Relaxed structures from a DFT study of HNEtMe adsorbed on TiN(111), with a full layer of NH in the places of the next N

They can include metastable forms and reference structures, such as a clean host or a free molecule. Learned potentials proposed many of the starting structures, and made any amorphous part.

A slab (C3H21N49O12Ti48), relaxed in r2SCAN+rVV10 with the first 48 atoms held:
133
Lattice="10.3475 0 0 -5.1737 8.9612 0 0 0 31" pbc="T T F"
O 1.725 0 5
O 6.898 0 5
O -0.862 1.494 5
O 4.311 1.494 5
O 1.725 2.987 5
O 6.898 2.987 5
O -0.862 4.481 5
O 4.311 4.481 5
O -3.449 5.974 5
O 1.725 5.974 5
O -0.862 7.468 5
O 4.311 7.468 5
Ti 3.449 0 5.95
Ti 8.623 0 5.95
Ti 0.862 1.494 5.95
Ti 6.036 1.494 5.95
Ti -1.725 2.987 5.95
Ti 3.449 2.987 5.95
Ti 0.862 4.481 5.95
Ti 6.036 4.481 5.95
Ti -1.725 5.974 5.95
Ti 3.449 5.974 5.95
Ti -4.311 7.468 5.95
Ti 0.862 7.468 5.95
N 0 0 7.17
N 5.174 0 7.17
N 2.587 1.494 7.17
N 7.761 1.494 7.17
N 0 2.987 7.17
N 5.174 2.987 7.17
N -2.587 4.481 7.17
N 2.587 4.481 7.17
N 0 5.974 7.17
N 5.174 5.974 7.17
N -2.587 7.468 7.17
N 2.587 7.468 7.17
Ti 1.725 0 8.389
Ti 6.898 0 8.389
Ti -0.862 1.494 8.389
Ti 4.311 1.494 8.389
Ti 1.725 2.987 8.389
Ti 6.898 2.987 8.389
Ti -0.862 4.481 8.389
Ti 4.311 4.481 8.389
Ti -3.449 5.974 8.389
Ti 1.725 5.974 8.389
Ti -0.862 7.468 8.389
Ti 4.311 7.468 8.389
N 3.449 0 9.61
N 8.623 0 9.612
N 0.862 1.493 9.611
N 6.037 1.493 9.611
N -1.725 2.987 9.611
N 3.45 2.987 9.609
N 0.862 4.481 9.609
N 6.036 4.481 9.61
N -1.725 5.975 9.61
N 3.45 5.975 9.611
N -4.312 7.468 9.612
N 0.863 7.468 9.611
Ti 5.174 0.001 10.835
Ti 10.347 -0.001 10.84
Ti 2.589 1.495 10.832
Ti 7.76 1.495 10.838
Ti 0 2.991 10.831
Ti 5.173 2.988 10.832
Ti -2.588 4.482 10.834
Ti 2.584 4.477 10.83
Ti -0.001 5.973 10.831
Ti 5.174 5.976 10.838
Ti -2.586 7.469 10.836
Ti 2.588 7.47 10.839
N 1.726 2.99 12.049
N 4.311 4.478 12.047
N 1.722 5.972 12.045
N -0.864 7.468 12.049
N 6.9 0.002 12.056
N 4.312 1.495 12.051
N 9.482 1.492 12.052
N 6.898 2.987 12.05
N -0.862 4.482 12.05
N -3.45 5.976 12.054
N 4.312 7.471 12.061
N -3.449 8.96 12.051
Ti 3.443 0.008 13.282
Ti 0.866 1.505 13.268
Ti 6.038 1.495 13.287
Ti -1.716 2.991 13.279
Ti 3.453 2.994 13.284
Ti 0.867 4.489 13.286
Ti 6.045 4.478 13.28
Ti -1.724 5.979 13.284
Ti 3.453 5.974 13.272
Ti 0.854 7.475 13.275
Ti 6.034 7.468 13.301
Ti 3.447 8.96 13.31
N 0.003 0.008 14.355
N 5.17 0 14.354
N 2.584 1.495 14.354
N 7.763 1.498 14.359
N 0.002 2.988 14.353
N 5.175 2.989 14.358
N -2.585 4.48 14.355
N 2.589 4.485 14.357
N 0.002 5.978 14.357
N 5.172 5.968 14.355
N -2.586 7.47 14.358
N 2.582 7.458 14.352
H 2.458 7.318 15.348
H 0.075 0.118 15.36
H 2.58 1.5 15.369
H 7.765 1.548 15.371
H 0.006 2.985 15.368
H 5.166 2.977 15.372
H 2.591 4.483 15.371
H 7.763 4.467 15.37
H 5.142 5.863 15.364
H -0.009 5.966 15.371
H -2.579 7.471 15.372
H -0.041 8.951 15.368
H 4.21 7.63 16.274
H 1.959 8.863 16.569
H 6.22 6.746 17.086
H -4.009 8.514 17.191
H 9.345 0.845 17.319
N 4.356 7.68 17.28
C 5.782 7.63 17.553
C 2.237 8.892 17.625
C 3.746 8.899 17.793
H 6.97 0.831 18.059
H 1.804 8.02 18.118
H 5.945 7.559 18.631
H 9.172 0.007 18.857

A slab (C3H21N49O12Ti48), relaxed in r2SCAN+rVV10 with the first 48 atoms held:
133
Lattice="10.3475 0 0 -5.1737 8.9612 0 0 0 31" pbc="T T F"
O 1.725 0 5
O 6.898 0 5
O -0.862 1.494 5
O 4.311 1.494 5
O 1.725 2.987 5
O 6.898 2.987 5
O -0.862 4.481 5
O 4.311 4.481 5
O -3.449 5.974 5
O 1.725 5.974 5
O -0.862 7.468 5
O 4.311 7.468 5
Ti 3.449 0 5.95
Ti 8.623 0 5.95
Ti 0.862 1.494 5.95
Ti 6.036 1.494 5.95
Ti -1.725 2.987 5.95
Ti 3.449 2.987 5.95
Ti 0.862 4.481 5.95
Ti 6.036 4.481 5.95
Ti -1.725 5.974 5.95
Ti 3.449 5.974 5.95
Ti -4.311 7.468 5.95
Ti 0.862 7.468 5.95
N 0 0 7.17
N 5.174 0 7.17
N 2.587 1.494 7.17
N 7.761 1.494 7.17
N 0 2.987 7.17
N 5.174 2.987 7.17
N -2.587 4.481 7.17
N 2.587 4.481 7.17
N 0 5.974 7.17
N 5.174 5.974 7.17
N -2.587 7.468 7.17
N 2.587 7.468 7.17
Ti 1.725 0 8.389
Ti 6.898 0 8.389
Ti -0.862 1.494 8.389
Ti 4.311 1.494 8.389
Ti 1.725 2.987 8.389
Ti 6.898 2.987 8.389
Ti -0.862 4.481 8.389
Ti 4.311 4.481 8.389
Ti -3.449 5.974 8.389
Ti 1.725 5.974 8.389
Ti -0.862 7.468 8.389
Ti 4.311 7.468 8.389
N 3.449 0 9.612
N 8.623 0 9.61
N 0.863 1.493 9.611
N 6.035 1.493 9.611
N -1.724 2.987 9.609
N 3.449 2.987 9.611
N 0.862 4.481 9.611
N 6.036 4.481 9.609
N -1.724 5.975 9.611
N 3.448 5.975 9.61
N -4.311 7.468 9.611
N 0.862 7.468 9.612
Ti 0.001 0.001 10.835
Ti 5.173 0 10.841
Ti 2.587 1.495 10.838
Ti 7.763 1.495 10.832
Ti 0 2.988 10.833
Ti 5.174 2.991 10.831
Ti 2.586 4.482 10.834
Ti 7.759 4.477 10.83
Ti 0.001 5.977 10.839
Ti 5.173 5.973 10.831
Ti -2.585 7.471 10.84
Ti 2.588 7.469 10.836
N 6.899 2.99 12.049
N -0.862 4.479 12.047
N 6.896 5.972 12.045
N 4.31 7.468 12.049
N 1.727 0.002 12.057
N -0.862 1.495 12.051
N 4.309 1.492 12.052
N 1.724 2.987 12.051
N 4.312 4.482 12.051
N 1.724 5.976 12.054
N -0.861 7.471 12.061
N 1.725 8.96 12.051
Ti 8.617 0.008 13.283
Ti 0.865 1.495 13.288
Ti 6.041 1.505 13.268
Ti -1.72 2.994 13.284
Ti 3.459 2.991 13.28
Ti 0.871 4.478 13.281
Ti 6.041 4.49 13.286
Ti -1.72 5.974 13.273
Ti 3.45 5.979 13.284
Ti 0.861 7.468 13.302
Ti 6.029 7.475 13.276
Ti -1.726 8.96 13.31
N 5.177 0.008 14.356
N 10.344 0 14.354
N 2.59 1.498 14.36
N 7.759 1.496 14.354
N 0.002 2.989 14.358
N 5.176 2.988 14.354
N -2.585 4.485 14.357
N 2.589 4.48 14.355
N -0.001 5.968 14.356
N 5.176 5.978 14.357
N -2.591 7.459 14.353
N 2.588 7.471 14.358
H -2.71 7.319 15.35
H 5.252 0.122 15.36
H 2.592 1.548 15.372
H 7.754 1.5 15.369
H -0.008 2.977 15.373
H 5.18 2.985 15.368
H -2.582 4.482 15.372
H 2.589 4.467 15.37
H -0.035 5.863 15.364
H 5.165 5.966 15.372
H 2.597 7.472 15.372
H 5.136 8.95 15.368
H -0.946 7.642 16.284
H -3.187 8.87 16.591
H 1.075 6.756 17.069
H 1.183 8.523 17.206
N -0.794 7.674 17.289
H 4.19 0.837 17.378
C 0.633 7.628 17.554
C -2.917 8.873 17.65
C -1.409 8.879 17.829
H 1.81 0.798 18.104
H -3.351 7.986 18.116
H 0.801 7.538 18.63
H -1.164 8.923 18.895

A slab (C3H21N49O12Ti48), relaxed in r2SCAN+rVV10 with the first 48 atoms held:
133
Lattice="10.3475 0 0 -5.1737 8.9612 0 0 0 31" pbc="T T F"
O 1.725 0 5
O 6.898 0 5
O -0.862 1.494 5
O 4.311 1.494 5
O 1.725 2.987 5
O 6.898 2.987 5
O -0.862 4.481 5
O 4.311 4.481 5
O -3.449 5.974 5
O 1.725 5.974 5
O -0.862 7.468 5
O 4.311 7.468 5
Ti 3.449 0 5.95
Ti 8.623 0 5.95
Ti 0.862 1.494 5.95
Ti 6.036 1.494 5.95
Ti -1.725 2.987 5.95
Ti 3.449 2.987 5.95
Ti 0.862 4.481 5.95
Ti 6.036 4.481 5.95
Ti -1.725 5.974 5.95
Ti 3.449 5.974 5.95
Ti -4.311 7.468 5.95
Ti 0.862 7.468 5.95
N 0 0 7.17
N 5.174 0 7.17
N 2.587 1.494 7.17
N 7.761 1.494 7.17
N 0 2.987 7.17
N 5.174 2.987 7.17
N -2.587 4.481 7.17
N 2.587 4.481 7.17
N 0 5.974 7.17
N 5.174 5.974 7.17
N -2.587 7.468 7.17
N 2.587 7.468 7.17
Ti 1.725 0 8.389
Ti 6.898 0 8.389
Ti -0.862 1.494 8.389
Ti 4.311 1.494 8.389
Ti 1.725 2.987 8.389
Ti 6.898 2.987 8.389
Ti -0.862 4.481 8.389
Ti 4.311 4.481 8.389
Ti -3.449 5.974 8.389
Ti 1.725 5.974 8.389
Ti -0.862 7.468 8.389
Ti 4.311 7.468 8.389
N 3.45 -0.001 9.611
N 8.623 0 9.611
N 0.863 1.493 9.609
N 6.036 1.493 9.611
N -1.725 2.988 9.61
N 3.45 2.987 9.609
N 0.862 4.482 9.611
N 6.037 4.481 9.611
N -1.724 5.975 9.612
N 3.449 5.975 9.61
N -4.311 7.468 9.61
N 0.862 7.468 9.612
Ti 0.001 0.002 10.832
Ti 2.585 1.498 10.831
Ti 7.761 1.495 10.834
Ti 0 2.985 10.831
Ti 5.174 2.989 10.832
Ti -2.587 4.48 10.837
Ti 2.589 4.481 10.831
Ti -0.001 5.977 10.841
Ti 5.174 5.976 10.833
Ti -2.585 7.468 10.839
Ti 2.589 7.468 10.837
Ti 0 8.96 10.84
N 1.724 0.002 12.047
N 4.311 1.496 12.047
N 1.726 2.985 12.049
N -0.862 1.494 12.051
N 6.899 2.989 12.05
N -0.864 4.481 12.051
N 4.312 4.481 12.051
N -3.447 5.973 12.054
N 1.726 5.977 12.051
N -0.861 7.466 12.063
N 4.311 7.468 12.05
N 1.725 8.959 12.054
Ti 3.451 0.004 13.278
Ti 8.623 0.004 13.285
Ti 0.867 1.492 13.285
Ti 6.045 1.505 13.274
Ti -1.716 2.994 13.285
Ti 3.454 2.985 13.286
Ti 0.869 4.476 13.266
Ti 6.039 4.486 13.285
Ti -1.724 5.983 13.305
Ti 3.446 5.973 13.284
Ti 0.862 7.476 13.305
Ti 6.029 7.469 13.274
N 5.174 0.009 14.356
N 2.589 1.491 14.358
N 7.762 1.496 14.355
N 0.003 2.989 14.354
N 5.175 2.985 14.356
N -2.586 4.48 14.36
N 2.585 4.48 14.354
N 0.005 5.967 14.353
N 5.172 5.975 14.354
N -2.592 7.472 14.357
N 2.589 7.467 14.359
N -5.172 8.959 14.357
H 5.151 0.146 15.361
H 2.591 1.469 15.373
H 7.759 1.494 15.369
H 0.01 2.972 15.368
H 5.168 2.981 15.371
H 2.58 4.458 15.368
H 7.759 4.454 15.374
H 0.078 5.827 15.354
H 5.158 5.967 15.369
H 2.6 7.443 15.373
H -2.714 7.547 15.361
H 5.167 8.953 15.371
H -0.829 7.414 16.154
H 1.108 8.171 17.021
H -2.486 6.143 17.128
N -0.788 7.359 17.168
H -0.978 5.226 17.335
H 1.127 6.428 17.299
C -1.5 6.166 17.596
C 0.611 7.37 17.577
H -1.647 6.174 18.677
C 0.78 7.606 19.068
H 1.838 7.681 19.325
H 0.282 8.53 19.364
H 0.358 6.789 19.656

A slab (C3H21N49O12Ti48), relaxed in rev-vdW-DF2 with the first 48 atoms held:
133
Lattice="10.362 0 0 -5.181 8.9737 0 0 0 31.0434" pbc="T T F"
O 1.727 0 5.007
O 6.908 0 5.007
O -0.863 1.496 5.007
O 4.317 1.496 5.007
O 1.727 2.991 5.007
O 6.908 2.991 5.007
O -0.863 4.487 5.007
O 4.317 4.487 5.007
O -3.454 5.982 5.007
O 1.727 5.982 5.007
O -0.863 7.479 5.007
O 4.317 7.479 5.007
Ti 3.454 0 5.958
Ti 8.635 0 5.958
Ti 0.863 1.496 5.958
Ti 6.045 1.496 5.958
Ti -1.727 2.991 5.958
Ti 3.454 2.991 5.958
Ti 0.863 4.487 5.958
Ti 6.045 4.487 5.958
Ti -1.727 5.982 5.958
Ti 3.454 5.982 5.958
Ti -4.317 7.479 5.958
Ti 0.863 7.479 5.958
N 0 0 7.18
N 5.181 0 7.18
N 2.591 1.496 7.18
N 7.772 1.496 7.18
N 0 2.991 7.18
N 5.181 2.991 7.18
N -2.591 4.487 7.18
N 2.591 4.487 7.18
N 0 5.982 7.18
N 5.181 5.982 7.18
N -2.591 7.479 7.18
N 2.591 7.479 7.18
Ti 1.727 0 8.401
Ti 6.908 0 8.401
Ti -0.863 1.496 8.401
Ti 4.317 1.496 8.401
Ti 1.727 2.991 8.401
Ti 6.908 2.991 8.401
Ti -0.863 4.487 8.401
Ti 4.317 4.487 8.401
Ti -3.454 5.982 8.401
Ti 1.727 5.982 8.401
Ti -0.863 7.479 8.401
Ti 4.317 7.479 8.401
N 3.454 0 9.625
N 8.635 0 9.623
N 0.865 1.496 9.624
N 6.044 1.495 9.624
N -1.726 2.992 9.622
N 3.454 2.991 9.624
N 0.864 4.488 9.624
N 6.045 4.488 9.622
N -1.726 5.984 9.624
N 3.453 5.984 9.623
N -4.317 7.479 9.624
N 0.863 7.479 9.625
Ti 7.774 1.498 10.848
Ti 0 2.993 10.848
Ti 5.182 2.995 10.847
Ti 2.591 4.489 10.849
Ti 7.77 4.484 10.847
Ti 5.181 5.982 10.847
Ti 0.001 0.002 10.851
Ti 5.181 0.001 10.856
Ti 2.591 1.498 10.854
Ti 0.001 5.985 10.854
Ti -2.589 7.481 10.855
Ti 2.592 7.48 10.852
N 1.729 0.002 12.072
N -0.863 1.497 12.067
N 4.316 1.495 12.068
N 1.727 2.991 12.066
N 6.909 2.994 12.065
N -0.863 4.485 12.064
N 4.319 4.489 12.066
N 1.727 5.984 12.069
N 6.907 5.981 12.062
N -0.863 7.481 12.077
N 4.317 7.479 12.065
N 1.728 8.973 12.067
Ti 8.63 0.007 13.297
Ti 0.865 1.496 13.302
Ti 6.05 1.507 13.284
Ti -1.722 2.998 13.299
Ti 3.463 2.994 13.294
Ti 0.872 4.483 13.295
Ti 6.049 4.495 13.3
Ti -1.723 5.982 13.291
Ti 3.454 5.986 13.299
Ti 0.862 7.478 13.315
Ti 6.036 7.484 13.291
Ti -1.728 8.972 13.324
N 5.184 0.007 14.381
N 10.359 0 14.38
N 2.594 1.499 14.384
N 7.77 1.497 14.38
N 0.002 2.993 14.384
N 5.183 2.992 14.38
N -2.588 4.491 14.383
N 2.593 4.486 14.381
N 0 5.977 14.381
N 5.183 5.986 14.383
N -2.594 7.471 14.379
N 2.591 7.481 14.383
H 5.254 0.112 15.396
H 2.591 1.546 15.406
H 7.767 1.503 15.404
H -0.006 2.982 15.408
H 5.187 2.991 15.404
H -2.587 4.487 15.407
H 2.595 4.472 15.405
H -0.021 5.874 15.399
H 5.173 5.976 15.407
H -2.708 7.354 15.388
H 2.603 7.481 15.407
H 5.148 8.965 15.403
H -0.932 7.65 16.403
H -3.163 8.898 16.721
H 1.095 6.734 17.181
H 1.237 8.514 17.316
N -0.763 7.693 17.415
H 4.242 0.856 17.512
C 0.669 7.622 17.671
C -2.884 8.904 17.787
C -1.371 8.902 17.961
H 1.854 0.83 18.241
H -3.328 8.017 18.263
H 0.845 7.53 18.754
H -1.122 8.94 19.036

A slab (C3H21N49O12Ti48), relaxed in vdW-DF2 with the first 48 atoms held:
133
Lattice="10.6041 0 0 -5.3021 9.1834 0 0 0 31.7688" pbc="T T F"
O 1.768 0 5.124
O 7.069 0 5.124
O -0.883 1.531 5.124
O 4.418 1.531 5.124
O 1.768 3.061 5.124
O 7.069 3.061 5.124
O -0.883 4.592 5.124
O 4.418 4.592 5.124
O -3.535 6.122 5.124
O 1.768 6.122 5.124
O -0.883 7.653 5.124
O 4.418 7.653 5.124
Ti 3.534 0 6.098
Ti 8.837 0 6.098
Ti 0.883 1.531 6.098
Ti 6.186 1.531 6.098
Ti -1.768 3.061 6.098
Ti 3.534 3.061 6.098
Ti 0.883 4.592 6.098
Ti 6.186 4.592 6.098
Ti -1.768 6.122 6.098
Ti 3.534 6.122 6.098
Ti -4.418 7.653 6.098
Ti 0.883 7.653 6.098
N 0 0 7.348
N 5.302 0 7.348
N 2.651 1.531 7.348
N 7.953 1.531 7.348
N 0 3.061 7.348
N 5.302 3.061 7.348
N -2.651 4.592 7.348
N 2.651 4.592 7.348
N 0 6.122 7.348
N 5.302 6.122 7.348
N -2.651 7.653 7.348
N 2.651 7.653 7.348
Ti 1.768 0 8.597
Ti 7.069 0 8.597
Ti -0.883 1.531 8.597
Ti 4.418 1.531 8.597
Ti 1.768 3.061 8.597
Ti 7.069 3.061 8.597
Ti -0.883 4.592 8.597
Ti 4.418 4.592 8.597
Ti -3.535 6.122 8.597
Ti 1.768 6.122 8.597
Ti -0.883 7.653 8.597
Ti 4.418 7.653 8.597
N 3.535 0 9.849
N 8.836 0 9.847
N 0.884 1.531 9.848
N 6.185 1.53 9.848
N -1.767 3.062 9.847
N 3.534 3.061 9.848
N 0.884 4.592 9.847
N 6.186 4.592 9.846
N -1.767 6.123 9.848
N 3.534 6.123 9.847
N -4.418 7.653 9.847
N 0.883 7.653 9.848
Ti 0 0.001 11.102
Ti 5.301 0 11.107
Ti 2.65 1.533 11.105
Ti 7.955 1.532 11.1
Ti 0 3.063 11.101
Ti 5.303 3.065 11.1
Ti 2.65 4.594 11.101
Ti 7.951 4.589 11.101
Ti 0 6.124 11.106
Ti 5.302 6.121 11.1
Ti -2.65 7.655 11.106
Ti 2.653 7.655 11.104
N 1.768 0.001 12.348
N 7.07 -0.001 12.345
N -0.884 1.531 12.346
N 4.416 1.531 12.346
N 1.767 3.062 12.345
N 7.07 3.063 12.344
N -0.885 4.59 12.344
N 4.418 4.592 12.346
N 1.767 6.123 12.347
N 7.068 6.12 12.342
N 4.417 7.653 12.345
N -0.884 7.654 12.353
Ti 3.533 0 13.631
Ti 8.831 0.006 13.615
Ti 0.884 1.53 13.616
Ti 6.19 1.54 13.602
Ti -1.763 3.067 13.615
Ti 3.542 3.063 13.611
Ti 0.891 4.588 13.611
Ti 6.189 4.599 13.617
Ti -1.764 6.124 13.61
Ti 3.534 6.125 13.615
Ti 0.883 7.653 13.624
Ti 6.178 7.658 13.605
N 5.304 0.006 14.691
N 10.602 -0.001 14.694
N 2.653 1.532 14.697
N 7.951 1.532 14.694
N 0.001 3.062 14.696
N 5.303 3.061 14.693
N -2.65 4.594 14.697
N 2.652 4.59 14.695
N 0 6.118 14.695
N 5.303 6.125 14.695
N -2.656 7.648 14.692
N 2.65 7.654 14.697
H 5.347 0.07 15.706
H 7.947 1.535 15.714
H 2.645 1.563 15.715
H -0.004 3.056 15.716
H 5.305 3.058 15.713
H -2.649 4.592 15.716
H 2.654 4.581 15.714
H -0.002 6.049 15.711
H 5.298 6.12 15.715
H -2.742 7.577 15.703
H 2.657 7.652 15.716
H 5.283 9.177 15.713
H -0.994 7.806 16.921
H -3.209 9.1 17.194
H 1.048 6.924 17.684
H 1.223 8.695 17.678
H 4.349 0.886 17.843
N -0.793 7.924 17.913
C 0.665 7.849 18.121
C 2.395 0.019 18.24
C 3.924 0.015 18.379
H 1.979 0.957 18.615
H -3.344 8.376 18.804
H 0.877 7.834 19.192
H 4.198 0.134 19.432
